Relaxed structures from a DFT study of C2H4 adsorbed on Al-terminated θ-CuAl2(001) precovered with 10.9 N per nm²

They can include metastable forms and reference structures, such as a clean host or a free molecule. Learned potentials proposed many of the starting structures, and made any amorphous part.

A slab (Al64C2Cu24H4N16), relaxed in rev-vdW-DF2 with the first 48 atoms held:
110
Lattice="12.0884 0 0 0 12.0884 0 0 0 25" pbc="T T F"
Al 3.979 0.957 6
Al 10.023 0.957 6
Al 0.957 2.065 6
Al 7.001 2.065 6
Al 5.088 3.979 6
Al 11.132 3.979 6
Al 2.065 5.088 6
Al 8.11 5.088 6
Al 3.979 7.001 6
Al 10.023 7.001 6
Al 0.957 8.11 6
Al 7.001 8.11 6
Al 5.088 10.023 6
Al 11.132 10.023 6
Al 2.065 11.132 6
Al 8.11 11.132 6
Cu 0 0 7.218
Cu 6.044 0 7.218
Cu 3.022 3.022 7.218
Cu 9.066 3.022 7.218
Cu 0 6.044 7.218
Cu 6.044 6.044 7.218
Cu 3.022 9.066 7.218
Cu 9.066 9.066 7.218
Al 2.065 0.957 8.435
Al 8.11 0.957 8.435
Al 5.088 2.065 8.435
Al 11.132 2.065 8.435
Al 0.957 3.979 8.435
Al 7.001 3.979 8.435
Al 3.979 5.088 8.435
Al 10.023 5.088 8.435
Al 2.065 7.001 8.435
Al 8.11 7.001 8.435
Al 5.088 8.11 8.435
Al 11.132 8.11 8.435
Al 0.957 10.023 8.435
Al 7.001 10.023 8.435
Al 3.979 11.132 8.435
Al 10.023 11.132 8.435
Cu 0 0 9.653
Cu 6.044 0 9.653
Cu 3.022 3.022 9.653
Cu 9.066 3.022 9.653
Cu 0 6.044 9.653
Cu 6.044 6.044 9.653
Cu 3.022 9.066 9.653
Cu 9.066 9.066 9.653
Al 3.904 6.935 10.625
Al 11.208 9.949 10.613
Al 3.863 0.809 10.688
Al 9.882 0.853 10.684
Al 5.143 3.914 10.714
Al 11.28 3.883 10.697
Al 9.893 6.895 10.658
Al 5.221 9.914 10.689
Al 1.076 1.963 10.946
Al 1.941 10.973 10.943
Al 7.067 1.954 10.976
Al 7.994 4.938 10.978
Al 7.137 7.969 11
Al 8.008 10.974 10.996
Al 2.042 5.543 11.764
Al 0.785 8.333 11.834
Cu 3.258 2.89 12.001
Cu 9.307 2.945 12.032
Cu 5.816 5.979 12.046
Cu 3.343 8.98 12.039
Cu 5.817 12 12.037
Cu 11.817 12.058 11.985
Cu 11.678 5.951 12.054
Cu 9.399 8.947 12.073
N 0.754 8.778 13.703
Al 3.845 4.656 13.818
N 2.27 5.647 13.757
Al 11.335 1.711 13.937
Al 0.847 10.735 13.854
N 11.382 11.834 13.947
Al 5.335 1.715 13.952
N 3.754 2.722 13.986
N 9.779 2.777 14.007
Al 9.803 4.764 13.993
N 5.33 5.797 14.028
N 11.376 5.756 14.048
Al 5.31 7.792 13.961
N 3.74 8.82 14.019
Al 3.8 10.784 13.968
Al 9.816 10.789 13.991
N 5.36 11.837 14.023
Al 2.222 1.612 14.108
Al 0.747 4.578 14.1
N 9.805 8.834 14.062
Al 8.258 1.661 14.174
Al 6.869 4.69 14.193
Al 8.278 7.717 14.182
Al 6.885 10.721 14.172
N 2.307 11.813 14.244
N 0.739 2.712 14.307
N 6.785 2.787 14.342
N 6.791 8.826 14.322
N 8.352 11.853 14.343
N 8.332 5.813 14.351
Al 2.206 7.727 14.478
Al 11.37 7.769 14.531
C 1.506 7.408 16.331
C -0.001 7.84 16.392
H 1.592 6.328 16.557
H 12.032 8.903 16.701
H 2.1 7.912 17.115
H 11.538 7.275 17.164

A slab (Al64C2Cu24H4N16), relaxed in rev-vdW-DF2 with the first 48 atoms held:
110
Lattice="12.0884 0 0 0 12.0884 0 0 0 25" pbc="T T F"
Al 3.979 0.957 6
Al 10.023 0.957 6
Al 0.957 2.065 6
Al 7.001 2.065 6
Al 5.088 3.979 6
Al 11.132 3.979 6
Al 2.065 5.088 6
Al 8.11 5.088 6
Al 3.979 7.001 6
Al 10.023 7.001 6
Al 0.957 8.11 6
Al 7.001 8.11 6
Al 5.088 10.023 6
Al 11.132 10.023 6
Al 2.065 11.132 6
Al 8.11 11.132 6
Cu 0 0 7.218
Cu 6.044 0 7.218
Cu 3.022 3.022 7.218
Cu 9.066 3.022 7.218
Cu 0 6.044 7.218
Cu 6.044 6.044 7.218
Cu 3.022 9.066 7.218
Cu 9.066 9.066 7.218
Al 2.065 0.957 8.435
Al 8.11 0.957 8.435
Al 5.088 2.065 8.435
Al 11.132 2.065 8.435
Al 0.957 3.979 8.435
Al 7.001 3.979 8.435
Al 3.979 5.088 8.435
Al 10.023 5.088 8.435
Al 2.065 7.001 8.435
Al 8.11 7.001 8.435
Al 5.088 8.11 8.435
Al 11.132 8.11 8.435
Al 0.957 10.023 8.435
Al 7.001 10.023 8.435
Al 3.979 11.132 8.435
Al 10.023 11.132 8.435
Cu 0 0 9.653
Cu 6.044 0 9.653
Cu 3.022 3.022 9.653
Cu 9.066 3.022 9.653
Cu 0 6.044 9.653
Cu 6.044 6.044 9.653
Cu 3.022 9.066 9.653
Cu 9.066 9.066 9.653
Al 3.868 0.868 10.707
Al 9.908 0.874 10.702
Al 5.202 3.887 10.705
Al 11.246 3.888 10.704
Al 3.857 6.91 10.701
Al 9.901 6.909 10.7
Al 5.202 9.938 10.708
Al 11.247 9.932 10.706
Al 1.063 1.955 10.97
Al 7.107 1.954 10.971
Al 1.954 4.975 10.975
Al 7.996 4.975 10.974
Al 1.06 7.999 10.969
Al 7.102 8.002 10.97
Al 1.96 11.024 10.973
Al 8.015 11.026 10.959
Cu 3.255 2.99 12.026
Cu 9.299 2.993 12.026
Cu 5.796 6.017 12.028
Cu 11.839 6.016 12.028
Cu 3.254 9.036 12.026
Cu 9.298 9.031 12.025
Cu 5.816 12.061 12.039
Cu 11.844 12.062 12.026
Al 5.281 1.862 13.917
Al 11.326 1.858 13.93
Al 3.732 4.883 13.928
Al 9.777 4.882 13.927
Al 5.289 7.903 13.932
Al 11.325 7.904 13.931
Al 3.726 10.931 13.884
Al 9.761 10.928 13.897
N 3.708 2.901 14.002
N 9.754 2.899 14
N 5.308 5.919 13.998
N 11.351 5.921 13.999
N 3.713 8.942 14.002
N 9.75 8.942 14.001
N 5.303 11.967 13.993
N 11.343 11.963 13.993
Al 2.179 1.776 14.146
Al 8.222 1.776 14.134
Al 2.182 7.82 14.149
Al 8.22 7.817 14.146
Al 0.79 4.796 14.157
Al 6.835 4.795 14.156
Al 0.785 10.841 14.155
N 0.706 2.898 14.326
N 6.749 2.897 14.329
N 2.264 5.921 14.325
N 8.308 5.918 14.324
N 0.708 8.942 14.325
N 2.26 11.965 14.319
N 8.3 11.967 14.326
N 6.751 8.934 14.362
Al 6.803 10.854 14.367
H 5.246 9.964 16.757
C 5.772 10.903 16.946
H 7.707 10.029 17.023
H 5.162 11.804 17.037
C 7.105 10.939 17.088
H 7.637 11.867 17.298

A slab (Al64C2Cu24H4N16), relaxed in rev-vdW-DF2 with the first 48 atoms held:
110
Lattice="12.0884 0 0 0 12.0884 0 0 0 25" pbc="T T F"
Al 3.979 0.957 6
Al 10.023 0.957 6
Al 0.957 2.065 6
Al 7.001 2.065 6
Al 5.088 3.979 6
Al 11.132 3.979 6
Al 2.065 5.088 6
Al 8.11 5.088 6
Al 3.979 7.001 6
Al 10.023 7.001 6
Al 0.957 8.11 6
Al 7.001 8.11 6
Al 5.088 10.023 6
Al 11.132 10.023 6
Al 2.065 11.132 6
Al 8.11 11.132 6
Cu 0 0 7.218
Cu 6.044 0 7.218
Cu 3.022 3.022 7.218
Cu 9.066 3.022 7.218
Cu 0 6.044 7.218
Cu 6.044 6.044 7.218
Cu 3.022 9.066 7.218
Cu 9.066 9.066 7.218
Al 2.065 0.957 8.435
Al 8.11 0.957 8.435
Al 5.088 2.065 8.435
Al 11.132 2.065 8.435
Al 0.957 3.979 8.435
Al 7.001 3.979 8.435
Al 3.979 5.088 8.435
Al 10.023 5.088 8.435
Al 2.065 7.001 8.435
Al 8.11 7.001 8.435
Al 5.088 8.11 8.435
Al 11.132 8.11 8.435
Al 0.957 10.023 8.435
Al 7.001 10.023 8.435
Al 3.979 11.132 8.435
Al 10.023 11.132 8.435
Cu 0 0 9.653
Cu 6.044 0 9.653
Cu 3.022 3.022 9.653
Cu 9.066 3.022 9.653
Cu 0 6.044 9.653
Cu 6.044 6.044 9.653
Cu 3.022 9.066 9.653
Cu 9.066 9.066 9.653
Al 11.243 9.932 10.611
Al 3.875 0.845 10.704
Al 9.887 0.847 10.686
Al 5.206 3.89 10.694
Al 11.245 3.885 10.691
Al 3.84 6.919 10.706
Al 9.951 6.908 10.702
Al 5.232 9.921 10.681
Al 1.977 11.005 10.927
Al 7.101 1.942 10.979
Al 1.065 1.965 10.954
Al 1.961 5.009 10.959
Al 8.029 4.981 10.957
Al 7.144 7.977 10.982
Al 8.01 10.983 10.982
Al 0.882 8.355 11.861
Cu 3.282 2.959 12.021
Cu 9.313 2.956 12.028
Cu 5.816 5.987 12.029
Cu 11.86 5.955 12.037
Cu 5.825 12.014 12.037
Cu 11.834 12.061 11.986
Cu 3.39 9.009 12.066
Cu 9.409 8.989 12.067
N 0.821 8.822 13.71
Al 5.372 1.792 13.943
Al 11.404 1.781 13.933
Al 0.904 10.782 13.882
N 3.796 2.821 13.98
N 9.83 2.82 13.989
Al 3.816 4.807 13.971
Al 9.87 4.805 13.959
N 11.436 5.804 13.971
N 5.39 5.857 14.002
Al 5.353 7.847 13.968
N 3.795 8.89 14.046
N 9.859 8.881 14.044
Al 3.848 10.841 14.005
Al 9.871 10.838 13.994
N 5.407 11.903 14.023
N 11.437 11.887 13.95
Al 2.272 1.691 14.142
Al 8.309 1.703 14.176
Al 0.873 4.711 14.18
Al 6.919 4.74 14.166
Al 8.335 7.759 14.178
Al 6.932 10.773 14.164
N 0.796 2.8 14.3
N 6.839 2.837 14.324
N 2.345 5.811 14.309
N 8.395 5.853 14.323
N 6.849 8.872 14.303
N 2.356 11.883 14.254
N 8.403 11.897 14.341
Al 11.432 7.815 14.507
Al 2.269 7.773 14.637
C 12.078 7.731 16.41
C 1.513 8.094 16.46
H 1.623 9.182 16.643
H 11.932 6.695 16.765
H 11.493 8.365 17.103
H 2.022 7.593 17.301

A slab (Al64C2Cu24H4N16), relaxed in rev-vdW-DF2 with the first 48 atoms held:
110
Lattice="12.0884 0 0 0 12.0884 0 0 0 25" pbc="T T F"
Al 3.979 0.957 6
Al 10.023 0.957 6
Al 0.957 2.065 6
Al 7.001 2.065 6
Al 5.088 3.979 6
Al 11.132 3.979 6
Al 2.065 5.088 6
Al 8.11 5.088 6
Al 3.979 7.001 6
Al 10.023 7.001 6
Al 0.957 8.11 6
Al 7.001 8.11 6
Al 5.088 10.023 6
Al 11.132 10.023 6
Al 2.065 11.132 6
Al 8.11 11.132 6
Cu 0 0 7.218
Cu 6.044 0 7.218
Cu 3.022 3.022 7.218
Cu 9.066 3.022 7.218
Cu 0 6.044 7.218
Cu 6.044 6.044 7.218
Cu 3.022 9.066 7.218
Cu 9.066 9.066 7.218
Al 2.065 0.957 8.435
Al 8.11 0.957 8.435
Al 5.088 2.065 8.435
Al 11.132 2.065 8.435
Al 0.957 3.979 8.435
Al 7.001 3.979 8.435
Al 3.979 5.088 8.435
Al 10.023 5.088 8.435
Al 2.065 7.001 8.435
Al 8.11 7.001 8.435
Al 5.088 8.11 8.435
Al 11.132 8.11 8.435
Al 0.957 10.023 8.435
Al 7.001 10.023 8.435
Al 3.979 11.132 8.435
Al 10.023 11.132 8.435
Cu 0 0 9.653
Cu 6.044 0 9.653
Cu 3.022 3.022 9.653
Cu 9.066 3.022 9.653
Cu 0 6.044 9.653
Cu 6.044 6.044 9.653
Cu 3.022 9.066 9.653
Cu 9.066 9.066 9.653
Al 3.864 0.865 10.704
Al 9.908 0.864 10.705
Al 5.21 3.883 10.7
Al 11.253 3.882 10.698
Al 3.859 6.904 10.702
Al 9.9 6.903 10.702
Al 5.208 9.93 10.702
Al 11.253 9.928 10.701
Al 1.07 1.948 10.976
Al 7.118 1.948 10.981
Al 1.951 4.971 10.98
Al 7.998 4.971 10.971
Al 1.066 7.99 10.977
Al 7.111 7.995 10.973
Al 1.961 11.018 10.971
Al 8.004 11.019 10.972
Cu 3.269 2.991 12.028
Cu 9.32 2.982 12.035
Cu 5.807 6.008 12.024
Cu 11.833 6.004 12.032
Cu 3.267 9.032 12.027
Cu 9.312 9.031 12.027
Cu 5.808 12.054 12.028
Cu 11.854 12.052 12.025
Al 11.367 1.85 13.9
Al 5.323 1.852 13.934
Al 3.775 4.874 13.932
Al 5.321 7.896 13.93
Al 11.368 7.896 13.921
Al 3.771 10.918 13.933
Al 9.815 10.914 13.931
N 3.748 2.891 14.002
N 9.793 2.892 14.008
N 5.346 5.915 13.996
N 11.395 5.914 14.008
N 3.748 8.936 13.999
N 9.792 8.932 14
N 5.344 11.957 14.003
N 11.388 11.954 13.999
Al 2.22 1.765 14.15
Al 8.263 1.761 14.133
Al 0.841 4.788 14.113
Al 6.876 4.789 14.122
Al 8.262 7.808 14.147
Al 9.841 4.861 14.158
Al 2.22 7.811 14.153
Al 0.829 10.833 14.152
Al 6.872 10.832 14.15
N 0.745 2.889 14.316
N 6.794 2.891 14.325
N 2.307 5.914 14.323
N 8.342 5.913 14.344
N 0.747 8.935 14.325
N 6.79 8.934 14.323
N 2.301 11.957 14.325
N 8.346 11.953 14.322
H 11.366 3.556 16.715
H 8.882 3.735 16.87
C 10.866 4.498 16.951
C 9.533 4.598 17.026
H 11.511 5.361 17.134
H 9.04 5.539 17.272

A slab (Al64C2Cu24H4N16), relaxed in rev-vdW-DF2 with the first 48 atoms held:
110
Lattice="12.0884 0 0 0 12.0884 0 0 0 25" pbc="T T F"
Al 3.979 0.957 6
Al 10.023 0.957 6
Al 0.957 2.065 6
Al 7.001 2.065 6
Al 5.088 3.979 6
Al 11.132 3.979 6
Al 2.065 5.088 6
Al 8.11 5.088 6
Al 3.979 7.001 6
Al 10.023 7.001 6
Al 0.957 8.11 6
Al 7.001 8.11 6
Al 5.088 10.023 6
Al 11.132 10.023 6
Al 2.065 11.132 6
Al 8.11 11.132 6
Cu 0 0 7.218
Cu 6.044 0 7.218
Cu 3.022 3.022 7.218
Cu 9.066 3.022 7.218
Cu 0 6.044 7.218
Cu 6.044 6.044 7.218
Cu 3.022 9.066 7.218
Cu 9.066 9.066 7.218
Al 2.065 0.957 8.435
Al 8.11 0.957 8.435
Al 5.088 2.065 8.435
Al 11.132 2.065 8.435
Al 0.957 3.979 8.435
Al 7.001 3.979 8.435
Al 3.979 5.088 8.435
Al 10.023 5.088 8.435
Al 2.065 7.001 8.435
Al 8.11 7.001 8.435
Al 5.088 8.11 8.435
Al 11.132 8.11 8.435
Al 0.957 10.023 8.435
Al 7.001 10.023 8.435
Al 3.979 11.132 8.435
Al 10.023 11.132 8.435
Cu 0 0 9.653
Cu 6.044 0 9.653
Cu 3.022 3.022 9.653
Cu 9.066 3.022 9.653
Cu 0 6.044 9.653
Cu 6.044 6.044 9.653
Cu 3.022 9.066 9.653
Cu 9.066 9.066 9.653
Al 3.864 0.864 10.705
Al 9.908 0.866 10.705
Al 5.209 3.883 10.697
Al 11.253 3.883 10.701
Al 3.857 6.904 10.702
Al 9.904 6.906 10.703
Al 5.208 9.93 10.702
Al 11.252 9.931 10.703
Al 1.072 1.949 10.98
Al 7.114 1.949 10.976
Al 1.954 4.972 10.969
Al 7.997 4.972 10.978
Al 1.066 7.995 10.973
Al 7.11 7.991 10.976
Al 1.96 11.018 10.972
Al 8.005 11.019 10.972
Cu 3.272 2.985 12.031
Cu 9.311 2.992 12.029
Cu 5.793 6.005 12.029
Cu 11.852 6.009 12.025
Cu 3.266 9.031 12.028
Cu 9.311 9.034 12.028
Cu 5.809 12.055 12.027
Cu 11.852 12.056 12.029
Al 5.321 1.853 13.905
Al 11.364 1.854 13.936
Al 9.817 4.876 13.933
Al 5.323 7.898 13.914
Al 11.363 7.898 13.931
Al 3.769 10.915 13.931
Al 9.812 10.92 13.934
N 3.746 2.892 13.999
N 9.79 2.893 14.003
N 5.35 5.915 14.002
N 11.389 5.917 13.998
N 3.746 8.932 14.001
N 9.79 8.938 14.001
N 5.342 11.956 14.001
N 11.387 11.959 14.004
Al 2.215 1.762 14.131
Al 0.831 4.792 14.133
Al 6.882 4.79 14.123
Al 3.794 4.861 14.14
Al 8.261 1.769 14.155
Al 2.216 7.807 14.151
Al 8.263 7.813 14.155
Al 0.826 10.832 14.151
Al 6.871 10.835 14.153
N 0.748 2.893 14.329
N 6.786 2.893 14.324
N 8.349 5.916 14.327
N 0.745 8.934 14.324
N 6.789 8.937 14.324
N 2.3 11.954 14.322
N 8.343 11.959 14.327
N 2.299 5.912 14.356
H 2.834 3.857 16.915
H 4.529 3.092 16.988
C 3.917 3.995 16.963
C 4.468 5.212 17.016
H 3.855 6.116 17.002
H 5.549 5.351 17.09

A slab (Al64Cu24N16), relaxed in rev-vdW-DF2 with the first 48 atoms held:
104
Lattice="12.0884 0 0 0 12.0884 0 0 0 25" pbc="T T F"
Al 3.979 0.957 6
Al 10.023 0.957 6
Al 0.957 2.065 6
Al 7.001 2.065 6
Al 5.088 3.979 6
Al 11.132 3.979 6
Al 2.065 5.088 6
Al 8.11 5.088 6
Al 3.979 7.001 6
Al 10.023 7.001 6
Al 0.957 8.11 6
Al 7.001 8.11 6
Al 5.088 10.023 6
Al 11.132 10.023 6
Al 2.065 11.132 6
Al 8.11 11.132 6
Cu 0 0 7.218
Cu 6.044 0 7.218
Cu 3.022 3.022 7.218
Cu 9.066 3.022 7.218
Cu 0 6.044 7.218
Cu 6.044 6.044 7.218
Cu 3.022 9.066 7.218
Cu 9.066 9.066 7.218
Al 2.065 0.957 8.435
Al 8.11 0.957 8.435
Al 5.088 2.065 8.435
Al 11.132 2.065 8.435
Al 0.957 3.979 8.435
Al 7.001 3.979 8.435
Al 3.979 5.088 8.435
Al 10.023 5.088 8.435
Al 2.065 7.001 8.435
Al 8.11 7.001 8.435
Al 5.088 8.11 8.435
Al 11.132 8.11 8.435
Al 0.957 10.023 8.435
Al 7.001 10.023 8.435
Al 3.979 11.132 8.435
Al 10.023 11.132 8.435
Cu 0 0 9.653
Cu 6.044 0 9.653
Cu 3.022 3.022 9.653
Cu 9.066 3.022 9.653
Cu 0 6.044 9.653
Cu 6.044 6.044 9.653
Cu 3.022 9.066 9.653
Cu 9.066 9.066 9.653
Al 3.861 0.863 10.703
Al 9.907 0.865 10.703
Al 5.208 3.886 10.702
Al 11.252 3.886 10.702
Al 3.862 6.908 10.704
Al 9.907 6.91 10.704
Al 5.208 9.932 10.702
Al 11.251 9.931 10.702
Al 1.066 1.951 10.973
Al 7.111 1.951 10.973
Al 1.959 4.975 10.972
Al 8.004 4.975 10.972
Al 1.064 7.997 10.972
Al 7.109 7.997 10.972
Al 1.958 11.018 10.972
Al 8.003 11.02 10.972
Cu 3.268 2.989 12.028
Cu 9.312 2.99 12.028
Cu 5.806 6.01 12.027
Cu 11.848 6.009 12.028
Cu 3.267 9.035 12.028
Cu 9.311 9.036 12.028
Cu 5.806 12.055 12.027
Cu 11.849 12.053 12.028
Al 5.318 1.853 13.931
Al 11.362 1.854 13.931
Al 3.768 4.875 13.937
Al 9.812 4.875 13.936
Al 5.318 7.897 13.931
Al 11.362 7.897 13.931
Al 3.768 10.92 13.935
Al 9.811 10.919 13.935
N 3.744 2.893 14
N 9.788 2.892 14
N 5.34 5.915 14.002
N 11.385 5.915 14.002
N 3.744 8.936 14
N 9.788 8.936 14
N 5.341 11.959 14.001
N 11.385 11.958 14.001
Al 2.216 1.768 14.157
Al 8.26 1.768 14.157
Al 0.825 4.791 14.153
Al 6.87 4.791 14.153
Al 2.216 7.812 14.159
Al 8.261 7.812 14.156
Al 0.826 10.834 14.153
Al 6.87 10.835 14.153
N 0.744 2.892 14.321
N 6.787 2.892 14.322
N 2.298 5.915 14.325
N 8.342 5.915 14.323
N 0.743 8.936 14.323
N 6.788 8.936 14.321
N 2.298 11.959 14.324
N 8.342 11.959 14.324
